Relaxed structures from a DFT study of F in place of O at the head-to-tail 90° domain wall on (101) in tetragonal PbTiO3

They can include metastable forms and reference structures, such as a clean host or a free molecule. Learned potentials proposed many of the starting structures, and made any amorphous part.

The defect with the wall at one place (FO155Pb52Ti52, charge +1), relaxed in r2SCAN+rVV10:
260
Lattice="5.7218 7.7498 0 -5.7218 7.7498 0 3.3436 -0.0001 37.0891" pbc="T T T"
O -4.191 5.813 0.41
O 1.531 5.813 0.41
O -4.191 9.688 0.41
O 1.531 9.688 0.41
O -1.322 1.938 0.47
O -1.322 5.813 0.47
O -1.322 9.688 0.47
O -1.322 13.563 0.469
O 0.131 3.876 1.836
O 0.131 7.751 1.836
O 5.853 7.751 1.836
O 0.131 11.626 1.836
Ti -0.06 1.939 2.087
Ti -0.061 5.813 2.087
Ti -0.06 9.688 2.087
Ti -0.06 13.563 2.087
Pb 2.702 3.876 2.211
Pb -3.02 7.751 2.212
Pb 2.702 7.751 2.211
Pb 2.702 11.626 2.212
O 1.481 1.938 3.27
O -1.378 5.813 3.286
O 1.48 5.813 3.27
O 4.344 5.813 3.286
O -1.378 9.689 3.286
O 1.481 9.688 3.27
O 4.344 9.688 3.286
O 1.481 13.563 3.269
O 2.8 3.876 4.689
O -2.922 7.751 4.689
O 2.8 7.751 4.689
O 2.8 11.626 4.689
Ti -3.177 5.813 4.945
Ti 2.543 5.813 4.946
Ti -3.178 9.689 4.946
Ti 2.544 9.688 4.946
Pb 5.286 7.752 5.048
Pb -0.436 11.625 5.047
Pb -0.435 3.876 5.051
Pb -0.435 7.75 5.051
O 1.241 1.938 6.134
O -1.615 5.813 6.129
O 1.242 5.813 6.136
O 4.107 5.813 6.127
O -1.615 9.687 6.128
O 1.241 9.688 6.134
O 4.107 9.689 6.129
O 1.24 13.563 6.132
O -0.305 3.876 7.557
O -0.305 7.751 7.556
O 5.416 7.751 7.553
O -0.305 11.625 7.553
Ti -0.573 1.937 7.801
Ti -0.573 5.813 7.804
Ti -0.573 9.689 7.8
Ti -0.575 13.563 7.797
Pb 2.167 3.88 7.912
Pb 2.167 7.746 7.912
Pb -3.554 7.754 7.899
Pb 2.168 11.623 7.899
O 1.004 1.939 8.98
O -1.87 5.813 8.998
O 1.003 5.814 8.986
O 3.854 5.813 8.996
O -1.87 9.685 8.997
O 1.005 9.687 8.979
O 3.851 9.692 8.998
O 1.005 13.563 8.973
O 2.305 3.875 10.418
O -3.414 7.749 10.405
O 2.306 7.752 10.419
O 2.307 11.627 10.405
Ti 2.048 1.934 10.647
Ti 2.049 9.693 10.646
Ti 2.034 13.563 10.635
Pb -0.939 3.861 10.748
Ti 2.04 5.813 10.665
Pb -0.94 7.765 10.748
Pb 4.78 7.739 10.772
Pb -0.942 11.637 10.772
O 0.742 1.949 11.844
O -2.113 5.812 11.848
O 3.611 5.812 11.846
O -2.107 9.679 11.841
O 0.742 9.676 11.844
O 3.615 9.699 11.841
O 0.732 13.563 11.825
O 0.738 5.814 11.86
O -0.781 3.888 13.262
O -0.783 7.739 13.261
O 4.907 7.756 13.263
O -0.812 11.619 13.262
Pb 1.723 3.812 13.546
Ti -1.065 5.813 13.469
Ti 4.675 5.812 13.54
Pb 1.721 7.814 13.544
Ti -1.027 9.685 13.516
Ti 4.695 9.691 13.516
Pb -4.017 7.739 13.598
Pb 1.705 11.636 13.598
O 0.522 1.945 14.662
O -2.361 5.812 14.697
O 0.544 5.817 14.701
O 3.366 5.81 14.746
O -2.363 9.68 14.712
O 0.522 9.678 14.662
O 3.36 9.7 14.713
O 0.518 13.563 14.657
O 1.899 3.884 16.093
O -3.871 7.749 16.067
O 1.908 7.742 16.094
O 1.847 11.627 16.068
Ti 1.727 5.814 16.159
Ti 1.921 1.966 16.33
Ti 1.922 9.66 16.331
Ti 1.902 13.563 16.335
Pb 4.875 7.791 16.436
Pb -0.843 11.585 16.436
Pb -0.996 3.841 16.469
Pb -1 7.785 16.469
O 0.431 1.932 17.498
O -2.417 5.812 17.494
O 0.455 5.816 17.5
F 3.295 5.811 17.511
O -2.409 9.662 17.499
O 0.431 9.69 17.498
O 3.314 9.717 17.5
O 0.412 13.564 17.503
O -0.921 3.874 18.904
O 4.784 7.738 18.889
O -0.926 7.753 18.904
O -0.935 11.638 18.888
Ti -0.704 5.813 19.186
Ti 5.048 5.813 19.214
Ti -0.707 9.697 19.184
Ti 5.015 9.678 19.185
Pb 2.252 3.86 19.323
Pb -3.445 7.758 19.317
Pb 2.252 7.767 19.323
Pb 2.278 11.618 19.317
O 3.469 5.812 20.332
O -2.253 9.695 20.349
O 3.47 9.683 20.35
O 0.616 1.934 20.351
O -2.244 5.812 20.355
O 0.614 5.815 20.355
O 0.615 9.69 20.35
O 0.629 13.563 20.382
O 2.158 3.875 21.762
O -3.552 7.753 21.777
O 2.16 7.751 21.762
O 2.169 11.623 21.778
Ti 2.405 5.813 22.044
Ti 2.405 1.936 22.059
Ti 2.405 9.69 22.061
Ti 2.408 13.563 22.058
Pb -0.344 3.879 22.184
Pb -0.345 7.747 22.184
Pb 5.378 7.754 22.195
Pb -0.344 11.621 22.196
O 0.85 1.94 23.219
O -1.998 5.813 23.226
O 0.85 5.813 23.214
O 3.72 5.813 23.211
O -2 9.694 23.225
O 0.85 9.686 23.219
O 3.722 9.682 23.226
O 0.853 13.563 23.224
O -0.454 3.875 24.642
O 5.269 7.75 24.643
O -0.454 7.751 24.643
O -0.453 11.625 24.643
Ti -0.208 5.813 24.919
Ti 5.517 5.813 24.924
Ti -0.208 9.686 24.924
Ti 5.513 9.689 24.923
Pb 2.764 3.877 25.05
Pb 2.764 7.748 25.05
Pb -2.956 7.749 25.051
Pb 2.766 11.626 25.051
O 1.105 1.939 26.093
O -1.767 5.813 26.085
O 1.105 5.813 26.09
O 3.953 5.813 26.083
O -1.768 9.688 26.086
O 1.105 9.687 26.094
O 3.954 9.687 26.086
O 1.106 13.563 26.096
O 2.649 3.876 27.509
O 2.65 7.75 27.509
O -3.072 7.751 27.511
O 2.65 11.625 27.511
Ti 2.897 1.938 27.785
Ti 2.898 5.813 27.784
Ti 2.897 9.688 27.785
Ti 2.898 13.563 27.785
Pb 0.151 3.876 27.91
Pb 0.151 7.75 27.91
Pb 5.872 7.751 27.911
Pb 0.151 11.625 27.911
O 1.335 1.938 28.951
O -1.513 5.813 28.959
O 1.336 5.813 28.95
O 4.209 5.813 28.957
O -1.513 9.688 28.959
O 1.335 9.687 28.951
O 4.208 9.687 28.959
O 1.336 13.563 28.952
O 0.03 3.875 30.376
O 0.03 7.75 30.376
O 5.752 7.75 30.376
O 0.03 11.625 30.376
Ti 0.279 5.813 30.646
Ti 6.002 5.813 30.647
Ti 0.279 9.688 30.647
Ti 6.001 9.688 30.646
Pb 3.258 3.875 30.766
Pb -2.464 7.75 30.766
Pb 3.258 7.75 30.766
Pb 3.258 11.625 30.766
O 1.591 1.938 31.822
O -1.285 5.813 31.815
O 1.591 5.813 31.822
O 4.437 5.813 31.815
O -1.285 9.688 31.815
O 1.591 9.688 31.822
O 4.436 9.688 31.815
O 1.591 13.563 31.823
O 3.129 3.875 33.239
O -2.593 7.75 33.239
O 3.128 7.75 33.239
O 3.128 11.625 33.239
Ti 3.369 1.938 33.506
Ti 3.369 5.813 33.505
Ti 3.369 9.688 33.505
Ti 3.369 13.563 33.505
Pb 0.634 3.875 33.617
Pb 0.634 7.75 33.617
Pb 6.356 7.751 33.617
Pb 0.634 11.625 33.617
O 1.808 1.938 34.673
O -1.038 5.813 34.689
O 1.808 5.813 34.673
O 4.684 5.813 34.689
O -1.038 9.688 34.689
O 1.808 9.688 34.673
O 4.683 9.688 34.689
O 1.808 13.563 34.673
O 0.483 3.876 36.084
O 0.483 7.75 36.084
O 6.205 7.75 36.084
O 0.483 11.625 36.084
Pb 3.647 3.876 36.442
Ti 0.665 5.813 36.361
Ti 6.387 5.813 36.361
Pb -2.075 7.751 36.442
Pb 3.647 7.751 36.442
Ti 0.665 9.688 36.361
Ti 6.387 9.688 36.361
Pb 3.647 11.626 36.442

The defect with the wall at one place (FO155Pb52Ti52, charge +1), relaxed in r2SCAN+rVV10:
260
Lattice="5.7218 7.7498 0 -5.7218 7.7498 0 2.8701 -0.0001 37.0891" pbc="T T T"
O 1.331 1.938 0.407
O 1.331 5.813 0.407
O 1.331 9.688 0.407
O 1.331 13.563 0.407
O -1.521 5.813 0.465
O 4.201 5.813 0.465
O -1.521 9.688 0.465
O 4.201 9.688 0.465
O -0.068 3.876 1.832
O -0.068 7.75 1.832
O 5.654 7.75 1.832
O -0.068 11.625 1.832
Ti -0.259 1.938 2.084
Ti -0.26 5.813 2.084
Ti -0.259 9.688 2.084
Ti -0.259 13.563 2.084
Pb 2.502 3.875 2.21
Pb -3.219 7.75 2.21
Pb 2.502 7.75 2.21
Pb 2.503 11.625 2.21
O 1.282 1.938 3.266
O -1.579 5.813 3.281
O 1.281 5.813 3.266
O 4.144 5.813 3.282
O -1.578 9.689 3.281
O 1.281 9.688 3.266
O 4.144 9.687 3.281
O 1.282 13.563 3.265
O 2.602 3.876 4.684
O 2.602 7.75 4.684
O -3.12 7.751 4.684
O 2.602 11.625 4.684
Ti -3.374 5.813 4.941
Ti 2.346 5.813 4.943
Ti -3.375 9.688 4.942
Ti 2.347 9.687 4.943
Pb -0.631 3.874 5.047
Pb -0.631 7.75 5.047
Pb 5.09 7.75 5.045
Pb -0.632 11.625 5.045
O 1.044 1.937 6.131
O -1.81 5.813 6.12
O 1.043 5.813 6.131
O 3.91 5.813 6.123
O -1.811 9.688 6.122
O 1.044 9.688 6.131
O 3.911 9.688 6.122
O 1.044 13.563 6.129
O -0.502 3.875 7.548
O -0.502 7.751 7.548
O 5.22 7.75 7.548
O -0.502 11.625 7.548
Ti -0.769 1.936 7.795
Ti -0.767 5.812 7.792
Ti -0.769 9.689 7.794
Ti -0.771 13.562 7.793
Pb 1.973 3.877 7.91
Pb 1.973 7.748 7.91
Pb -3.748 7.752 7.9
Pb 1.974 11.623 7.9
O 0.805 1.941 8.978
O -2.068 5.813 8.983
O 0.806 5.813 8.979
O 3.659 5.813 8.994
O -2.067 9.687 8.989
O 0.805 9.684 8.978
O 3.655 9.688 8.989
O 0.806 13.562 8.971
O 2.111 3.876 10.411
O 2.111 7.749 10.411
O -3.612 7.752 10.401
O 2.11 11.623 10.401
Ti 1.844 1.935 10.646
Ti 1.844 9.69 10.646
Ti 1.834 13.563 10.636
Pb -1.137 3.865 10.738
Ti 1.84 5.812 10.656
Pb -1.137 7.759 10.738
Pb 4.582 7.737 10.769
Pb -1.14 11.637 10.768
O 0.548 1.947 11.849
O -2.307 5.813 11.812
O 0.54 5.813 11.846
O 3.413 5.813 11.848
O -2.302 9.69 11.83
O 0.548 9.678 11.848
O 3.42 9.686 11.831
O 0.545 13.563 11.837
O -0.997 3.88 13.247
O -0.997 7.746 13.247
O 4.717 7.752 13.274
O -1.004 11.623 13.272
Ti -1.296 5.813 13.457
Ti 4.438 5.812 13.537
Ti -1.259 9.68 13.495
Ti 4.463 9.695 13.496
Pb 1.483 3.831 13.579
Pb -4.255 7.732 13.625
Pb 1.482 7.793 13.578
Pb 1.467 11.642 13.624
O 0.314 1.959 14.688
O -2.585 5.813 14.659
O 0.283 5.813 14.686
O 3.145 5.812 14.735
O -2.563 9.698 14.691
O 0.314 9.668 14.687
O 3.158 9.679 14.692
O 0.301 13.562 14.691
O 1.654 3.899 16.129
O 1.653 7.728 16.127
O -4.131 7.752 16.104
O 1.593 11.624 16.105
Ti 1.293 5.813 16.24
Ti 1.396 1.95 16.368
Pb 4.18 7.857 16.425
Ti 1.396 9.675 16.368
Pb -1.543 11.519 16.425
Ti 1.357 13.562 16.39
Pb -1.621 7.734 16.462
Pb 4.101 11.642 16.463
O 0.055 1.935 17.548
O -2.799 5.814 17.511
O 0.062 5.815 17.526
F 2.917 5.816 17.547
O -2.772 9.678 17.503
O 0.054 9.693 17.547
O 2.95 9.698 17.504
O 0.018 13.563 17.571
O 4.278 3.894 18.898
O 4.282 7.734 18.899
O -1.43 7.754 18.922
O 4.292 11.624 18.922
Ti -1.418 5.813 19.196
Ti 4.39 5.813 19.244
Ti -1.409 9.7 19.193
Ti 4.314 9.676 19.194
Pb 1.498 0.033 19.333
Pb 1.436 3.876 19.335
Pb 1.435 7.749 19.336
Pb 1.497 11.59 19.333
O 0.009 5.815 20.339
O 0.009 9.698 20.342
O 5.731 9.682 20.342
O 2.855 1.942 20.364
O 2.863 5.815 20.353
O 5.744 5.812 20.401
O 2.856 9.686 20.365
O 2.862 13.564 20.375
O 1.486 3.876 21.754
O 1.485 7.752 21.755
O 7.22 7.754 21.767
O 1.5 11.623 21.767
Ti 1.708 5.813 22.035
Ti 1.697 1.938 22.055
Ti 1.698 9.688 22.056
Ti 1.699 13.563 22.057
Pb -1.062 3.883 22.177
Pb -1.063 7.742 22.178
Pb 4.657 7.759 22.191
Pb -1.064 11.614 22.191
O 3.026 1.947 23.218
O 0.16 5.814 23.206
O 3.025 5.814 23.21
O 5.888 5.813 23.224
O 0.16 9.689 23.215
O 3.026 9.68 23.219
O 5.882 9.689 23.215
O 3.03 13.564 23.222
O 4.572 3.876 24.636
O -1.151 7.752 24.632
O 4.573 7.751 24.635
O 4.571 11.625 24.631
Ti -0.907 5.813 24.911
Ti 4.818 5.813 24.919
Ti -0.909 9.686 24.92
Ti 4.813 9.69 24.919
Pb 2.063 3.878 25.045
Pb -3.657 7.749 25.045
Pb 2.063 7.747 25.045
Pb 2.065 11.627 25.045
O 3.258 1.938 26.08
O 0.407 5.813 26.081
O 3.258 5.814 26.078
O 6.13 5.813 26.09
O 0.407 9.687 26.087
O 3.258 9.689 26.08
O 6.129 9.69 26.086
O 3.259 13.563 26.078
O 1.957 3.876 27.504
O 1.956 7.75 27.504
O 7.678 7.751 27.504
O 1.957 11.626 27.504
Ti 2.205 1.939 27.781
Ti 2.206 5.813 27.781
Ti 2.205 9.688 27.781
Ti 2.205 13.563 27.78
Pb -0.542 3.877 27.906
Pb -0.542 7.749 27.907
Pb 5.18 7.751 27.907
Pb -0.542 11.625 27.907
O 0.644 5.813 28.944
O 6.367 5.813 28.946
O 0.644 9.688 28.945
O 6.366 9.689 28.945
O 3.517 1.939 28.953
O 3.518 5.813 28.953
O 3.517 9.688 28.953
O 3.518 13.563 28.952
O 5.066 3.876 30.372
O -0.656 7.75 30.371
O 5.066 7.751 30.372
O 5.066 11.626 30.371
Ti -0.405 5.813 30.644
Ti 5.317 5.813 30.644
Ti -0.405 9.688 30.644
Ti 5.316 9.688 30.644
Pb 2.573 3.876 30.764
Pb -3.149 7.75 30.764
Pb 2.573 7.751 30.764
Pb 2.573 11.626 30.763
O 3.753 1.938 31.811
O 0.907 5.813 31.817
O 3.753 5.813 31.81
O 6.629 5.813 31.817
O 0.907 9.688 31.817
O 3.753 9.688 31.81
O 6.629 9.688 31.817
O 3.753 13.563 31.81
O 2.45 3.876 33.236
O 2.45 7.751 33.236
O 8.172 7.751 33.236
O 2.45 11.626 33.236
Ti 2.691 1.938 33.504
Ti 2.691 5.813 33.504
Ti 2.691 9.688 33.504
Ti 2.691 13.563 33.504
Pb -0.045 3.875 33.615
Pb -0.045 7.75 33.615
Pb 5.677 7.75 33.615
Pb -0.045 11.625 33.615
O 4.007 1.938 34.685
O 1.131 5.813 34.669
O 4.007 5.813 34.685
O 6.853 5.813 34.669
O 1.131 9.688 34.669
O 4.007 9.688 34.685
O 6.853 9.688 34.669
O 4.007 13.563 34.685
O 5.532 3.876 36.081
O -0.19 7.75 36.081
O 5.532 7.75 36.081
O 5.532 11.625 36.081
Pb 2.97 3.875 36.44
Ti -0.01 5.813 36.359
Ti 5.712 5.813 36.359
Pb -2.752 7.75 36.441
Pb 2.97 7.75 36.44
Ti -0.01 9.688 36.359
Ti 5.712 9.688 36.359
Pb 2.97 11.625 36.441

The defect with the wall at one place (FO155Pb52Ti52, charge +1), relaxed in r2SCAN+rVV10:
260
Lattice="5.7218 7.7498 0 -5.7218 7.7498 0 2.6089 -0.0001 37.0891" pbc="T T T"
O 1.319 1.939 0.405
O 1.319 5.814 0.405
O 1.319 9.689 0.405
O 1.319 13.564 0.404
O -1.533 5.814 0.463
O 4.189 5.814 0.463
O -1.533 9.689 0.463
O 4.189 9.689 0.463
O -0.081 3.876 1.83
O -0.081 7.751 1.83
O 5.642 7.751 1.83
O -0.08 11.626 1.829
Ti -0.272 1.938 2.08
Ti -0.272 5.813 2.08
Ti -0.272 9.688 2.08
Ti -0.271 13.562 2.08
Pb 2.49 3.875 2.205
Pb -3.231 7.75 2.205
Pb 2.49 7.749 2.205
Pb 2.49 11.624 2.205
O 1.269 1.939 3.264
O -1.591 5.813 3.278
O 1.269 5.814 3.264
O 4.132 5.814 3.279
O -1.59 9.689 3.279
O 1.269 9.688 3.264
O 4.132 9.688 3.279
O 1.27 13.563 3.262
O 2.59 3.876 4.681
O -3.132 7.751 4.681
O 2.59 7.75 4.681
O 2.59 11.625 4.681
Ti -3.386 5.813 4.937
Ti 2.334 5.813 4.939
Ti -3.387 9.688 4.938
Ti 2.335 9.687 4.938
Pb -0.643 3.874 5.042
Pb 5.078 7.75 5.041
Pb -0.643 7.751 5.042
Pb -0.644 11.625 5.041
O 1.033 1.938 6.127
O -1.821 5.813 6.117
O 1.031 5.813 6.127
O 3.898 5.813 6.121
O -1.823 9.688 6.12
O 1.033 9.689 6.127
O 3.899 9.688 6.12
O 1.033 13.563 6.125
O -0.511 3.875 7.545
O -0.511 7.751 7.545
O 5.211 7.75 7.545
O -0.511 11.626 7.545
Ti -0.778 1.936 7.79
Ti -0.776 5.813 7.787
Ti -0.778 9.69 7.79
Ti -0.781 13.563 7.79
Pb 1.964 3.877 7.904
Pb 1.964 7.749 7.904
Pb -3.758 7.752 7.895
Pb 1.964 11.623 7.895
O 0.797 1.941 8.974
O -2.075 5.813 8.98
O 0.798 5.813 8.974
O 3.65 5.813 8.992
O -2.075 9.688 8.986
O 0.797 9.685 8.974
O 3.647 9.688 8.987
O 0.797 13.563 8.967
O 2.105 3.876 10.406
O 2.104 7.75 10.407
O -3.618 7.752 10.397
O 2.104 11.624 10.397
Ti 1.838 1.935 10.64
Ti 1.834 5.813 10.648
Ti 1.838 9.691 10.64
Ti 1.829 13.563 10.631
Pb -1.143 3.867 10.733
Pb -1.143 7.759 10.733
Pb 4.577 7.738 10.765
Pb -1.145 11.637 10.765
O 0.542 1.946 11.842
O -2.313 5.813 11.81
O 0.534 5.813 11.837
O 3.405 5.813 11.847
O -2.31 9.691 11.829
O 0.542 9.681 11.842
O 3.412 9.685 11.829
O 0.54 13.563 11.833
O -0.999 3.878 13.242
O -0.999 7.748 13.242
O 4.714 7.751 13.271
O -1.007 11.625 13.27
Ti -1.298 5.813 13.454
Ti 4.432 5.813 13.532
Ti -1.265 9.681 13.491
Ti 4.457 9.696 13.491
Pb 1.48 3.834 13.569
Pb -4.256 7.731 13.619
Pb 1.479 7.792 13.568
Pb 1.466 11.645 13.619
O 0.314 1.955 14.679
O -2.58 5.814 14.66
O 0.286 5.814 14.667
O 3.145 5.813 14.735
O -2.562 9.695 14.693
O 0.314 9.672 14.678
O 3.16 9.682 14.693
O 0.299 13.563 14.687
O 1.649 3.895 16.122
O -4.132 7.75 16.107
O 1.649 7.732 16.123
O 1.59 11.627 16.107
Ti 1.288 5.813 16.228
Ti 1.376 1.952 16.353
Pb 4.161 7.859 16.434
Ti 1.376 9.674 16.353
Pb -1.561 11.518 16.435
Ti 1.326 13.563 16.386
Pb -1.642 3.899 16.473
Pb -1.642 7.727 16.473
O 0.048 1.933 17.527
O -2.812 5.814 17.532
O 0.057 5.814 17.499
O -2.782 9.678 17.518
O 0.048 9.695 17.527
O 2.94 9.7 17.518
F 2.896 5.814 17.56
O -0.002 13.564 17.556
O -1.475 3.875 18.938
O 4.235 7.732 18.909
O -1.475 7.752 18.938
O -1.488 11.645 18.909
Ti -1.653 5.812 19.225
Ti -1.639 9.696 19.217
Ti 4.084 9.679 19.217
Pb 1.103 3.89 19.315
Ti 4.183 5.813 19.287
Pb 1.103 7.733 19.315
Pb 6.881 7.802 19.328
Pb 1.158 11.571 19.326
O -0.125 5.815 20.336
O -0.127 9.704 20.338
O 5.595 9.675 20.339
O 2.715 1.936 20.397
O 2.739 5.815 20.396
O 5.604 5.814 20.407
O 2.715 9.691 20.398
O 2.72 13.564 20.417
O 1.272 3.876 21.764
O 1.271 7.752 21.764
O 7.006 7.753 21.779
O 1.285 11.624 21.778
Ti 1.453 5.812 22.039
Ti 1.443 1.941 22.057
Ti 1.442 9.684 22.057
Ti 1.448 13.562 22.065
Pb 4.387 3.862 22.207
Pb -1.329 7.741 22.191
Pb 4.387 7.759 22.207
Pb 4.392 11.629 22.191
O 2.784 1.949 23.226
O -0.08 5.814 23.212
O 2.781 5.814 23.222
O 5.648 5.814 23.233
O -0.081 9.688 23.221
O 2.784 9.679 23.226
O 5.641 9.69 23.221
O 2.79 13.563 23.236
O 4.321 3.876 24.639
O -1.402 7.752 24.634
O 4.321 7.751 24.638
O 4.319 11.625 24.633
Ti -1.167 5.812 24.914
Ti 4.56 5.812 24.924
Ti -1.167 9.685 24.924
Ti 4.555 9.69 24.924
Pb 1.803 3.878 25.043
Pb -3.917 7.749 25.043
Pb 1.803 7.745 25.042
Pb 1.805 11.624 25.043
O 3.004 1.938 26.084
O 0.151 5.813 26.083
O 3.003 5.814 26.083
O 5.874 5.813 26.094
O 0.151 9.686 26.089
O 3.004 9.689 26.084
O 5.873 9.69 26.089
O 3.005 13.563 26.084
O 1.696 3.876 27.506
O 1.696 7.75 27.506
O 7.418 7.751 27.507
O 1.696 11.625 27.506
Ti 1.944 1.938 27.782
Ti 1.945 5.813 27.782
Ti 1.944 9.687 27.782
Ti 1.944 13.563 27.781
Pb -0.803 3.876 27.907
Pb -0.803 7.749 27.907
Pb 4.92 7.75 27.908
Pb -0.802 11.625 27.908
O 0.382 5.813 28.946
O 6.105 5.813 28.948
O 0.382 9.688 28.947
O 6.104 9.689 28.947
O 3.255 1.938 28.955
O 3.256 5.813 28.955
O 3.255 9.688 28.955
O 3.255 13.563 28.955
O 4.801 3.875 30.372
O -0.921 7.75 30.372
O 4.801 7.75 30.372
O 4.801 11.625 30.372
Ti -0.671 5.813 30.643
Ti 5.051 5.813 30.643
Ti -0.671 9.687 30.643
Ti 5.051 9.688 30.643
Pb 2.308 3.875 30.762
Pb -3.414 7.75 30.762
Pb 2.308 7.75 30.762
Pb 2.307 11.625 30.762
O 3.487 1.938 31.811
O 0.641 5.813 31.817
O 3.487 5.813 31.811
O 6.363 5.813 31.818
O 0.641 9.688 31.817
O 3.486 9.688 31.81
O 6.363 9.688 31.818
O 3.487 13.563 31.811
O 2.18 3.876 33.235
O 2.18 7.751 33.235
O 7.902 7.751 33.235
O 2.18 11.626 33.235
Ti 2.421 1.938 33.502
Ti 2.421 5.813 33.501
Ti 2.421 9.688 33.501
Ti 2.421 13.563 33.501
Pb -0.314 3.875 33.612
Pb -0.314 7.75 33.612
Pb 5.408 7.75 33.612
Pb -0.314 11.625 33.612
O 3.736 1.938 34.684
O 0.86 5.813 34.667
O 3.736 5.813 34.684
O 6.582 5.813 34.668
O 0.86 9.688 34.667
O 3.736 9.688 34.684
O 6.582 9.688 34.668
O 3.736 13.563 34.684
O 5.259 3.876 36.078
O -0.463 7.751 36.078
O 5.259 7.751 36.078
O 5.259 11.626 36.078
Pb 2.698 3.875 36.436
Ti -0.283 5.812 36.355
Ti 5.439 5.813 36.355
Pb -3.024 7.749 36.436
Pb 2.698 7.749 36.436
Ti -0.283 9.687 36.355
Ti 5.439 9.687 36.355
Pb 2.698 11.624 36.436
